Relaxed structures from a DFT study of a Si dangling bond (backed by two Si and one Ge, a model of the Pb1 centre) near the interface of SiO2 on Si0.75Ge0.25(001) strained to Si

They can include metastable forms and reference structures, such as a clean host or a free molecule. Learned potentials proposed many of the starting structures, and made any amorphous part.

A reaction's end (Ge20H7O69Si113, charge +1), relaxed in r2SCAN:
209
Lattice="10.8886 0 0 0 10.8886 0 0.5327 0.1803 30.2467" pbc="T T T"
O 8.331 2.708 0.246
O 2.819 8.197 0.151
Si 4.405 4.115 0.635
Si 1.661 7.102 0.592
Si 3.94 9.319 0.625
Si 1.284 1.28 0.707
Si 9.143 9.1 0.746
Si 7.254 1.564 0.759
Si 9.445 3.78 0.832
Si 7.454 7.375 0.756
Si 2.817 5.417 1.842
Si 5.585 8.204 1.937
Si 2.831 0.04 1.965
Si 5.685 2.767 2.048
Si 8.324 5.523 1.963
Si 0.099 8.202 1.962
Si 8.296 10.849 2.091
Si 0.054 2.613 2.172
Si 4.219 1.402 3.319
Si 1.507 4.073 3.314
Si 4.208 6.776 3.253
Si 1.474 9.553 3.336
Si 7.003 4.149 3.39
Si 9.704 6.804 3.37
Si 6.856 9.55 3.403
Si 9.62 1.278 3.511
Si 2.875 8.172 4.645
Si 2.881 2.76 4.703
Ge 5.538 5.446 4.735
Si 8.302 8.186 4.702
Si 8.316 2.755 4.771
Ge 0.144 5.41 4.754
Ge 0.129 10.82 4.832
Ge 5.512 10.909 4.782
Ge 1.525 1.394 6.141
Si 4.197 4.078 6.147
Ge 1.541 6.834 6.121
Ge 6.949 6.838 6.136
Si 4.158 9.499 6.132
Ge 6.936 1.409 6.166
Si 9.667 4.058 6.171
Si 9.615 9.476 6.181
Si 11.02 2.722 7.547
Si 5.554 2.756 7.539
Si 2.874 5.446 7.53
Si 8.307 5.428 7.512
Si 5.548 8.191 7.517
Si 11.009 8.153 7.521
Si 2.849 10.872 7.523
Si 8.297 10.884 7.535
Si 4.191 1.38 8.861
Si 9.643 1.367 8.906
Si 1.52 4.066 8.881
Si 6.954 4.08 8.892
Si 4.209 6.828 8.9
Si 9.656 6.79 8.87
Si 1.482 9.512 8.879
Si 6.921 9.532 8.882
Si 8.3 8.161 10.208
Si 2.886 2.737 10.26
Si 8.306 2.742 10.283
Ge 5.574 5.434 10.281
Ge 11.009 5.4 10.256
Si 2.855 8.198 10.266
Ge 5.53 10.908 10.256
Ge 10.998 10.857 10.287
Si 9.599 9.469 11.636
Ge 1.538 1.368 11.67
Ge 6.898 1.409 11.692
Si 4.22 4.064 11.686
Si 9.666 4.06 11.691
Ge 1.516 6.786 11.661
Ge 6.98 6.828 11.682
Si 4.17 9.569 11.669
Si 11.048 2.719 13.04
Si 10.941 8.097 12.995
Si 5.562 8.237 12.98
Si 8.23 10.819 12.982
Si 5.537 2.772 13.148
Si 2.912 5.429 13.062
Si 8.342 5.427 13.077
Si 2.862 10.9 13.124
Si 9.623 1.283 14.242
Si 1.422 9.425 14.301
Si 1.563 4.051 14.412
Si 4.263 6.899 14.354
Si 6.882 9.519 14.422
Si 6.982 4.129 14.477
Si 9.647 6.793 14.483
Si 4.186 1.413 14.553
Si 10.908 10.744 15.576
Si 8.358 2.633 15.684
Si 2.803 8.159 15.699
Ge 11.1 5.427 15.815
Ge 5.766 5.734 15.803
Si 8.284 8.213 15.795
Si 3.035 2.961 15.948
Ge 5.567 10.897 15.897
O 1.097 0.854 16.315
Si 10.115 3.576 16.909
Si 7.296 1.124 17.126
Si 4.211 4.613 17.055
Si 1.826 6.576 17.129
Si 3.943 9.61 17.106
Si 9.431 9.75 17.084
Si 0.838 1.973 17.451
O 2.334 2.61 17.458
Ge 6.895 7.202 17.469
O 8.376 10.893 17.648
O 3.041 5.605 17.654
H 3.024 10.54 17.817
H 9.758 3.903 18.342
O 5.071 4.037 18.338
O 10.017 8.976 18.411
O 6.827 1.992 18.454
O 1.119 7.202 18.457
Si 5.323 8.58 18.633
H 8.501 3.986 18.71
O 11.192 1.217 18.773
Si 6.276 3.344 19.101
O 7.668 4.406 19.113
O 9.59 6.455 19.216
Si 10.664 7.705 19.181
Si 8.001 6.164 19.382
O 5.941 9.876 19.453
O 4.782 7.546 19.794
Si 10.935 1.268 20.369
O 5.867 3.164 20.62
O 9.343 1.232 20.733
O 11.058 8.171 20.671
O 0.695 2.649 20.864
Si 5.644 10.453 20.947
O 4.661 0.847 20.969
O 7.67 6.273 20.954
O 0.711 10.812 20.991
O 3.277 3.035 21.221
Si 4.562 7.717 21.401
Si 4.715 2.383 21.477
O 1.591 5.012 21.632
Si 10.937 9.473 21.631
O 7.043 10.95 21.554
O 3.039 7.311 21.738
Si 8.599 0.293 21.848
Si 1.794 3.395 21.784
O 4.924 9.257 21.778
O 9.349 9.746 21.842
O 5.524 6.74 22.248
Si 6.997 6.125 22.447
Si 2.332 6.11 22.568
O 6.962 4.568 22.888
O 5.213 2.539 23.002
O 0.775 9.194 23.029
O 8.74 0.989 23.286
O 1.538 2.838 23.271
O 3.478 5.275 23.347
O 7.761 6.979 23.578
O 1.341 6.725 23.673
Si 6.194 3.509 23.864
H 1.953 3.249 24.039
Si 0.673 8.095 24.211
O 10.032 7.774 24.527
Si 8.088 1.211 24.745
O 7.202 2.569 24.694
O 5.319 4.367 24.913
Si 3.901 5.134 24.896
Si 8.595 7.23 24.952
O 7.181 10.801 25.133
O 2.719 4.215 25.527
O 1.39 8.658 25.519
O 4.027 6.585 25.574
O 8.719 5.816 25.743
O 9.316 1.435 25.765
O 7.939 8.368 25.902
O 5.426 8.837 25.943
Si 6.87 9.563 26.149
H 2.851 10.632 26.128
O 0.75 2.694 26.389
Si 4.536 7.675 26.666
Si 2.158 9.468 26.691
Si 2.025 3.575 26.844
Si 10.15 2.242 26.886
O 9.348 3.617 27.217
Si 8.968 5.197 27.225
O 3.25 8.418 27.311
O 3.12 2.633 27.559
O 6.92 10.199 27.642
O 5.287 4.171 27.653
O 1.628 4.796 27.813
O 5.404 6.85 27.766
O 1.089 9.978 27.793
O 10.184 6.043 27.913
O 5.371 1.464 27.969
O 10.345 1.205 28.12
O 7.602 5.376 28.06
Si 4.566 2.836 28.249
Si 6.02 5.46 28.336
Si 6.151 0.248 28.718
Si 0.578 5.548 28.782
Si 11.013 10.779 28.814
O 9.905 9.753 29.412
O 1.379 6.751 29.503
O 5.101 10.208 29.531
H 7.706 7.326 29.567
O 7.224 0.945 29.697
O 4.409 3.132 29.835
O 10.911 4.472 29.842
O 5.765 5.376 29.941
H 2.336 2.395 29.953
O 0.943 0.344 30.127

A reaction's end (Ge20H7O69Si113, charge +1), relaxed in r2SCAN:
209
Lattice="10.8886 0 0 0 10.8886 0 0.5327 0.1803 30.2467" pbc="T T T"
O 8.336 2.712 0.243
O 2.821 8.2 0.151
Si 4.411 4.12 0.635
Si 1.663 7.105 0.592
Si 3.942 9.322 0.627
Si 1.291 1.284 0.71
Si 9.148 9.107 0.744
Si 7.257 1.57 0.758
Si 9.452 3.781 0.828
Si 7.459 7.38 0.754
Si 2.819 5.419 1.842
Si 5.587 8.206 1.937
Si 2.834 0.043 1.968
Si 5.691 2.774 2.05
Si 8.33 5.527 1.959
Si 0.102 8.207 1.962
Si 8.297 10.853 2.091
Si 0.054 2.612 2.174
Si 4.223 1.407 3.32
Si 1.508 4.075 3.313
Si 4.21 6.779 3.253
Si 1.476 9.557 3.338
Si 7.009 4.155 3.391
Si 9.707 6.808 3.369
Si 6.857 9.554 3.402
Si 9.619 1.281 3.514
Si 2.876 8.175 4.647
Si 2.882 2.763 4.703
Ge 5.54 5.449 4.736
Si 8.302 8.189 4.702
Si 8.317 2.759 4.774
Ge 0.145 5.413 4.753
Ge 0.13 10.823 4.834
Ge 5.513 10.913 4.782
Ge 1.525 1.398 6.142
Si 4.197 4.081 6.148
Ge 1.541 6.836 6.121
Ge 6.95 6.842 6.137
Si 4.159 9.503 6.132
Ge 6.935 1.412 6.168
Si 9.668 4.062 6.173
Si 9.614 9.479 6.182
Si 0.132 2.727 7.548
Si 5.551 2.758 7.541
Si 2.873 5.448 7.53
Si 8.307 5.432 7.514
Si 5.548 8.195 7.518
Si 11.008 8.154 7.522
Si 2.848 10.875 7.523
Si 8.296 10.887 7.536
Si 4.188 1.382 8.864
Si 9.642 1.37 8.906
Si 1.519 4.07 8.884
Si 6.953 4.084 8.89
Si 4.208 6.832 8.898
Si 9.655 6.793 8.875
Si 1.48 9.515 8.877
Si 6.92 9.536 8.885
Si 8.298 8.166 10.212
Si 2.885 2.74 10.264
Si 8.302 2.744 10.281
Ge 5.574 5.438 10.279
Ge 11.006 5.401 10.261
Si 2.852 8.2 10.263
Ge 5.527 10.909 10.261
Ge 10.997 10.861 10.285
Si 9.597 9.478 11.639
Ge 1.534 1.37 11.671
Ge 6.894 1.415 11.695
Si 4.222 4.069 11.686
Si 9.659 4.059 11.692
Ge 1.516 6.791 11.661
Ge 6.977 6.83 11.684
Si 4.165 9.566 11.671
Si 11.036 2.713 13.041
Si 10.941 8.107 12.992
Si 5.554 8.232 12.983
Si 8.226 10.827 12.986
Si 2.912 5.432 13.06
Si 8.334 5.425 13.079
Si 2.86 10.904 13.124
Si 5.537 2.78 13.154
Si 9.607 1.29 14.26
Si 1.419 9.432 14.305
Si 1.561 4.045 14.395
Si 4.268 6.888 14.366
Si 6.867 9.528 14.415
Si 6.981 4.133 14.493
Si 9.648 6.796 14.472
Si 4.184 1.416 14.55
Si 10.903 10.748 15.585
Si 8.36 2.65 15.714
Si 2.813 8.174 15.694
Ge 11.102 5.421 15.791
Ge 5.763 5.726 15.834
Si 8.273 8.216 15.773
Si 3.024 2.962 15.935
Ge 5.576 10.917 15.9
O 1.072 0.876 16.319
Si 10.102 3.612 16.951
Si 4.204 4.587 17.073
Si 1.839 6.571 17.09
Si 3.95 9.627 17.099
Si 9.401 9.751 17.068
Si 7.291 1.148 17.159
O 2.326 2.62 17.45
Si 0.823 1.998 17.458
Ge 6.901 7.223 17.47
O 3.031 5.6 17.647
O 8.363 10.888 17.658
H 3.019 10.548 17.81
O 4.999 3.954 18.347
H 9.706 4.001 18.344
O 1.109 7.17 18.447
O 9.941 8.914 18.405
O 6.801 1.988 18.473
Si 5.32 8.594 18.63
O 11.191 1.218 18.776
H 10.055 5.513 18.799
Si 6.284 3.373 19.116
O 7.511 4.468 19.149
O 9.637 6.32 19.189
Si 10.699 7.735 19.169
Si 7.843 6.034 19.387
O 5.92 9.879 19.474
O 4.771 7.538 19.77
Si 10.912 1.251 20.366
O 5.827 3.115 20.622
O 9.323 1.19 20.726
O 11.008 8.143 20.678
O 0.662 2.625 20.895
O 4.63 0.803 21.046
O 7.767 6.361 20.97
Si 5.627 10.428 20.979
O 0.691 10.779 20.967
O 3.245 2.987 21.259
Si 4.562 7.678 21.381
Si 4.699 2.359 21.498
O 1.576 4.987 21.631
Si 10.92 9.463 21.645
O 7.03 10.914 21.587
O 3.036 7.272 21.719
Si 1.768 3.366 21.808
O 4.927 9.206 21.792
Si 8.584 0.277 21.86
O 9.34 9.729 21.877
O 5.532 6.677 22.188
Si 7.025 6.128 22.431
Si 2.329 6.082 22.563
O 7.008 4.563 22.855
O 5.21 2.556 23.019
O 0.793 9.169 23.018
O 8.741 0.993 23.285
O 1.491 2.844 23.305
O 3.474 5.254 23.346
O 7.723 6.99 23.598
O 1.339 6.705 23.666
Si 6.219 3.526 23.845
H 1.948 3.234 24.059
Si 0.672 8.073 24.206
O 10.023 7.767 24.493
Si 8.093 1.224 24.745
O 7.217 2.586 24.689
O 5.364 4.416 24.889
Si 3.922 5.136 24.891
Si 8.589 7.237 24.953
O 7.184 10.816 25.139
O 2.764 4.199 25.538
O 1.378 8.632 25.52
O 4.023 6.596 25.558
O 8.725 5.827 25.746
O 9.325 1.441 25.763
O 7.956 8.385 25.906
O 5.437 8.839 25.937
H 2.832 10.622 26.089
Si 6.877 9.573 26.151
O 0.76 2.704 26.382
Si 4.54 7.679 26.654
Si 2.153 9.463 26.676
Si 2.036 3.58 26.847
Si 10.161 2.25 26.881
O 9.357 3.624 27.213
Si 8.969 5.202 27.226
O 3.256 8.427 27.299
O 3.111 2.631 27.584
O 5.278 4.17 27.647
O 6.922 10.201 27.646
O 1.628 4.811 27.797
O 5.403 6.848 27.752
O 1.089 9.979 27.779
O 10.18 6.048 27.923
O 5.37 1.463 27.964
O 10.357 1.213 28.115
O 7.598 5.372 28.055
Si 4.566 2.834 28.253
Si 6.016 5.459 28.328
Si 6.153 0.252 28.719
Si 0.582 5.551 28.78
Si 11.024 10.786 28.807
O 9.914 9.764 29.412
O 1.382 6.753 29.504
O 5.103 10.212 29.533
H 7.708 7.329 29.565
O 7.223 0.953 29.696
O 4.426 3.128 29.841
O 10.924 4.467 29.839
O 5.761 5.381 29.933
H 2.348 2.413 29.972
O 0.968 0.349 30.112

A reaction's end (Ge20H7O69Si113, charge +1), relaxed in r2SCAN:
209
Lattice="10.8886 0 0 0 10.8886 0 0.5327 0.1803 30.2467" pbc="T T T"
O 8.321 2.717 0.245
O 2.812 8.205 0.151
Si 4.411 4.112 0.632
Si 1.655 7.108 0.586
Si 3.935 9.326 0.62
Si 1.286 1.285 0.703
Si 7.451 7.386 0.75
Si 9.143 9.11 0.74
Si 7.25 1.569 0.759
Si 9.438 3.788 0.824
Si 2.813 5.419 1.832
Si 5.579 8.21 1.932
Si 2.829 0.048 1.964
Si 8.317 5.532 1.957
Si 0.094 8.209 1.959
Si 5.683 2.77 2.053
Si 8.292 10.855 2.091
Si 0.044 2.615 2.164
Si 4.199 6.783 3.246
Si 4.212 1.41 3.321
Si 1.496 4.079 3.305
Si 1.467 9.563 3.332
Si 6.996 4.16 3.388
Si 9.694 6.814 3.366
Si 6.847 9.558 3.398
Si 9.611 1.288 3.51
Si 2.865 8.18 4.64
Si 2.869 2.769 4.699
Ge 0.132 5.417 4.747
Ge 5.526 5.454 4.731
Si 8.29 8.194 4.7
Si 8.306 2.765 4.769
Ge 0.119 10.828 4.83
Ge 5.502 10.916 4.781
Ge 1.511 1.405 6.138
Si 4.182 4.088 6.143
Ge 1.526 6.842 6.114
Ge 6.934 6.849 6.133
Si 4.145 9.508 6.129
Ge 6.923 1.419 6.162
Si 9.649 4.072 6.17
Si 9.601 9.487 6.177
Si 11.002 2.735 7.542
Si 5.538 2.766 7.536
Si 8.286 5.44 7.514
Si 2.858 5.456 7.526
Si 5.532 8.201 7.516
Si 10.994 8.16 7.516
Si 2.834 10.882 7.52
Si 8.281 10.895 7.531
Si 4.176 1.39 8.859
Si 9.623 1.382 8.9
Si 1.499 4.079 8.875
Si 6.927 4.093 8.895
Si 4.189 6.84 8.897
Si 9.637 6.804 8.869
Si 1.464 9.521 8.873
Si 6.903 9.545 8.879
Si 8.279 8.176 10.208
Si 2.863 2.748 10.252
Si 8.282 2.753 10.28
Ge 5.542 5.447 10.289
Ge 10.989 5.411 10.254
Si 2.837 8.211 10.263
Ge 5.512 10.916 10.258
Ge 10.978 10.87 10.275
Si 9.578 9.498 11.633
Ge 1.522 1.372 11.659
Ge 6.869 1.429 11.693
Si 4.172 4.076 11.692
Si 9.64 4.074 11.684
Ge 1.489 6.806 11.657
Ge 6.958 6.842 11.677
Si 4.152 9.576 11.671
Si 11.023 2.72 13.023
Si 10.921 8.129 12.986
Si 5.54 8.242 12.983
Si 8.197 10.838 12.987
Si 5.495 2.787 13.143
Si 8.316 5.437 13.07
Si 2.868 5.456 13.078
Si 2.845 10.912 13.126
Si 9.629 1.282 14.248
Si 1.411 9.436 14.306
Si 1.525 4.022 14.425
Si 4.252 6.896 14.366
Si 6.861 9.528 14.422
Si 6.928 4.157 14.457
Si 9.608 6.834 14.458
Si 4.162 1.424 14.56
Si 10.897 10.74 15.598
Si 8.279 2.643 15.657
Si 2.809 8.181 15.7
Ge 11.073 5.511 15.814
Ge 5.752 5.748 15.828
Si 8.247 8.22 15.802
Ge 5.558 10.911 15.894
Si 3.015 2.976 15.964
O 1.076 0.851 16.352
Si 10.141 3.555 16.616
Si 4.221 4.599 17.088
Si 1.857 6.6 17.142
Si 3.953 9.621 17.117
Si 9.414 9.738 17.089
Si 7.279 1.122 17.156
Si 0.808 1.992 17.465
O 2.286 2.653 17.467
Ge 6.92 7.171 17.49
O 8.374 10.896 17.642
O 3.039 5.602 17.66
H 3.024 10.548 17.82
O 5.047 3.977 18.344
O 6.798 1.983 18.445
O 1.115 7.215 18.442
O 10.012 8.969 18.408
Si 5.344 8.566 18.622
O 11.135 1.295 18.791
O 7.629 4.432 19.024
Si 6.36 3.403 19.088
O 9.591 6.41 19.11
Si 10.629 7.665 19.16
H 9.83 3.707 19.329
Si 8.02 6.001 19.334
H 10.478 4.02 19.517
O 5.964 9.852 19.451
O 4.758 7.532 19.756
Si 10.949 1.217 20.399
O 5.931 3.15 20.605
O 11.007 8.084 20.667
O 9.365 1.188 20.776
O 7.755 6.261 20.921
O 0.71 10.705 20.898
O 4.707 0.828 20.98
O 0.789 2.511 20.985
Si 5.662 10.418 20.952
O 3.35 3.027 21.225
Si 4.572 7.675 21.371
Si 4.795 2.375 21.461
Si 10.938 9.401 21.608
O 7.064 10.88 21.581
O 1.607 4.929 21.684
O 3.054 7.246 21.718
Si 1.882 3.319 21.848
O 4.918 9.217 21.757
Si 8.613 0.245 21.879
O 9.368 9.703 21.88
O 5.564 6.701 22.18
Si 7.052 6.114 22.392
Si 2.354 6.061 22.576
O 7.02 4.569 22.882
O 5.283 2.53 22.994
O 0.815 9.143 22.992
O 8.753 0.954 23.31
O 1.694 2.767 23.347
O 3.519 5.257 23.359
O 7.776 6.987 23.546
O 1.369 6.69 23.681
Si 6.249 3.514 23.853
H 2.092 3.22 24.098
Si 0.698 8.067 24.194
O 10.054 7.759 24.514
O 7.253 2.584 24.704
Si 8.106 1.21 24.761
O 5.369 4.366 24.91
Si 3.95 5.126 24.904
Si 8.604 7.231 24.922
O 7.178 10.818 25.161
O 1.408 8.65 25.5
O 2.771 4.212 25.552
O 4.061 6.58 25.578
O 8.716 5.821 25.728
O 9.34 1.419 25.78
O 7.953 8.374 25.875
O 5.436 8.84 25.959
H 2.86 10.626 26.124
Si 6.884 9.562 26.154
O 0.767 2.707 26.39
Si 4.548 7.674 26.672
Si 2.164 9.46 26.677
Si 10.169 2.249 26.886
Si 2.044 3.579 26.853
O 9.359 3.622 27.206
Si 8.971 5.201 27.206
O 3.252 8.411 27.308
O 3.123 2.625 27.581
O 5.289 4.171 27.657
O 6.937 10.182 27.658
O 1.641 4.8 27.82
O 5.409 6.853 27.782
O 1.087 9.97 27.776
O 10.189 6.046 27.896
O 5.386 1.461 27.961
O 10.372 1.223 28.131
O 7.61 5.376 28.053
Si 4.578 2.83 28.249
Si 6.029 5.459 28.336
Si 6.159 0.243 28.715
Si 0.577 5.553 28.773
Si 11.029 10.783 28.805
O 9.912 9.767 29.411
O 1.37 6.76 29.501
O 5.097 10.213 29.528
H 7.701 7.335 29.561
O 7.221 0.942 29.704
O 4.429 3.119 29.84
O 10.903 4.483 29.838
O 5.779 5.369 29.944
H 2.337 2.415 29.962
O 0.976 0.334 30.115

A reaction's end (Ge20H7O69Si113, charge +1), relaxed in r2SCAN:
209
Lattice="10.8886 0 0 0 10.8886 0 0.5327 0.1803 30.2467" pbc="T T T"
O 2.828 8.2 0.147
O 8.344 2.711 0.245
Si 4.408 4.125 0.633
Si 1.669 7.108 0.593
Si 3.948 9.323 0.621
Si 1.288 1.289 0.708
Si 9.152 9.105 0.746
Si 7.261 1.571 0.755
Si 9.457 3.781 0.834
Si 7.463 7.38 0.758
Si 2.821 5.422 1.847
Si 5.592 8.208 1.938
Si 2.836 0.043 1.961
Si 5.694 2.777 2.045
Si 8.335 5.527 1.963
Si 0.108 8.208 1.964
Si 8.301 10.854 2.09
Si 0.059 2.614 2.18
Si 4.226 1.408 3.315
Si 1.513 4.077 3.318
Si 4.216 6.78 3.256
Si 1.484 9.557 3.338
Si 7.013 4.153 3.392
Si 9.713 6.809 3.371
Si 6.863 9.555 3.404
Si 9.624 1.28 3.515
Si 2.89 2.763 4.704
Ge 5.547 5.45 4.737
Si 2.884 8.176 4.65
Si 8.31 8.191 4.704
Ge 5.519 0.028 4.783
Si 8.323 2.759 4.776
Ge 0.152 5.415 4.759
Ge 0.137 10.823 4.835
Ge 1.534 1.398 6.144
Si 4.205 4.081 6.149
Ge 1.55 6.837 6.127
Ge 6.959 6.842 6.139
Si 4.168 9.504 6.136
Ge 6.942 1.413 6.172
Si 9.675 4.062 6.176
Si 9.624 9.478 6.184
Si 5.56 2.761 7.546
Si 2.885 5.447 7.535
Si 8.316 5.433 7.517
Si 5.559 8.196 7.522
Si 11.018 8.156 7.527
Si 2.857 10.876 7.527
Si 8.307 10.887 7.539
Si 0.141 2.727 7.551
Si 4.197 1.383 8.867
Si 9.653 1.37 8.91
Si 1.53 4.068 8.889
Si 6.961 4.087 8.896
Si 4.221 6.83 8.904
Si 9.666 6.793 8.878
Si 1.491 9.515 8.884
Si 6.933 9.535 8.889
Si 8.311 8.165 10.22
Si 2.894 2.737 10.271
Si 8.313 2.746 10.282
Ge 5.588 5.443 10.292
Ge 11.021 5.404 10.263
Si 2.865 8.199 10.268
Ge 5.54 10.91 10.261
Ge 11.008 10.859 10.293
Si 9.611 9.473 11.649
Ge 1.547 1.364 11.683
Ge 6.906 1.415 11.694
Si 4.232 4.07 11.691
Si 9.671 4.062 11.689
Ge 1.529 6.792 11.668
Ge 6.996 6.835 11.703
Si 4.185 9.564 11.671
Si 11.046 2.72 13.039
Si 10.955 8.102 13.008
Si 5.569 8.242 13.002
Si 8.236 10.827 12.987
Si 2.926 5.434 13.067
Si 8.364 5.429 13.091
Si 2.878 10.885 13.129
Si 5.553 2.781 13.153
Si 9.623 1.285 14.253
Si 1.447 9.413 14.323
Si 1.555 4.059 14.394
Si 4.283 6.89 14.375
Si 6.901 9.53 14.44
Si 4.194 1.416 14.544
Si 6.99 4.142 14.489
Si 9.675 6.794 14.502
Si 10.928 10.749 15.573
Si 8.4 2.682 15.701
Si 2.82 8.134 15.728
Ge 11.129 5.419 15.833
Ge 5.8 5.753 15.834
Si 8.289 8.204 15.805
Si 3.012 2.954 15.906
Ge 5.554 10.905 15.921
O 1.084 0.88 16.323
Si 10.101 3.633 16.991
Si 4.252 4.544 17.008
Si 7.366 1.099 17.067
Si 3.95 9.598 17.127
Si 9.478 9.717 17.071
Si 1.883 6.521 17.172
Si 0.825 2.015 17.447
O 2.334 2.629 17.434
Ge 6.955 7.189 17.514
O 8.426 10.885 17.648
O 3.11 5.539 17.683
H 3.026 10.527 17.835
O 5.163 3.724 18.134
H 9.65 3.984 18.353
O 10.078 8.943 18.387
O 1.167 7.147 18.498
Si 5.354 8.57 18.631
O 7.106 1.956 18.671
O 11.195 1.245 18.777
Si 6.348 3.453 19.155
O 7.557 4.504 19.212
O 9.617 6.429 19.222
Si 10.688 7.662 19.184
H 7.797 1.647 19.311
Si 8.032 6.08 19.414
O 5.937 9.877 19.473
O 4.781 7.537 19.778
Si 10.86 1.281 20.351
O 9.223 1.189 20.628
O 5.753 3.142 20.586
O 11.065 8.174 20.668
O 0.553 2.658 20.926
O 4.598 0.813 20.986
O 7.746 6.374 20.992
Si 5.593 10.43 20.966
O 0.621 10.838 21.006
O 3.166 2.97 21.221
Si 4.552 7.681 21.384
Si 4.625 2.36 21.466
O 1.545 5.003 21.634
Si 10.893 9.466 21.623
O 6.983 10.967 21.575
O 3.025 7.279 21.707
Si 8.55 0.263 21.832
Si 1.702 3.384 21.806
O 4.899 9.22 21.788
O 9.293 9.718 21.807
O 5.512 6.696 22.216
Si 7.007 6.129 22.428
Si 2.307 6.099 22.555
O 6.965 4.552 22.829
O 5.156 2.556 22.976
O 0.725 9.21 23.03
O 8.761 0.984 23.246
O 1.463 2.858 23.306
O 3.449 5.259 23.335
O 7.693 6.963 23.626
O 1.331 6.739 23.657
Si 6.18 3.51 23.811
H 1.921 3.261 24.054
Si 0.642 8.095 24.2
O 10.002 7.755 24.496
O 7.184 2.55 24.625
Si 8.097 1.214 24.708
O 5.331 4.381 24.874
Si 3.906 5.135 24.877
Si 8.574 7.219 24.964
O 7.212 10.792 25.108
O 2.739 4.214 25.532
O 4.038 6.593 25.542
O 1.35 8.651 25.517
O 9.319 1.468 25.725
O 8.723 5.811 25.758
O 7.948 8.367 25.924
O 5.435 8.848 25.928
Si 6.881 9.57 26.142
H 2.828 10.623 26.086
O 0.752 2.707 26.386
Si 4.541 7.681 26.639
Si 2.146 9.463 26.67
Si 2.029 3.584 26.845
Si 10.151 2.248 26.869
O 9.347 3.615 27.226
Si 8.966 5.195 27.24
O 3.249 8.419 27.277
O 3.112 2.636 27.572
O 5.277 4.178 27.643
O 6.923 10.221 27.627
O 5.405 6.855 27.743
O 1.629 4.811 27.804
O 1.098 9.978 27.79
O 10.178 6.041 27.934
O 5.37 1.472 27.967
O 10.335 1.191 28.086
O 7.596 5.373 28.068
Si 4.564 2.843 28.249
Si 6.012 5.468 28.327
Si 6.156 0.258 28.713
Si 0.584 5.55 28.788
Si 11.017 10.784 28.802
O 9.914 9.757 29.412
O 1.385 6.755 29.507
O 5.113 10.209 29.526
H 7.713 7.33 29.569
O 7.229 0.955 29.692
O 4.419 3.138 29.836
O 10.933 4.466 29.849
O 5.75 5.393 29.931
H 2.349 2.417 29.971
O 0.945 0.371 30.107
